Relaxed crystal structures

YFe2Al (Pmma), relaxed in r2SCAN:
{"group": "Pmma", "cell": {"a": 5.029, "b": 3.969, "c": 6.954}, "sites": [["Y", "2e", 0.25, 0, 0.3142], ["Fe", "2b", 0, 0.5, 0], ["Fe", "2e", 0.25, 0, 0.9047], ["Al", "2f", 0.25, 0.5, 0.6715]]}

YFe2Al (P63/mmc), relaxed in r2SCAN:
{"group": "P6_3/mmc", "cell": {"a": 5.23, "c": 16.767}, "sites": [["Y", "2c", "1/3", "2/3", 0.25], ["Y", "4f", "1/3", "2/3", 0.0396], ["Al", "2a", 0, 0, 0], ["Al", "2b", 0, 0, 0.25], ["Al", "2d", "1/3", "2/3", 0.75], ["Fe", "12k", 0.8311, 0.6622, 0.1267]]}
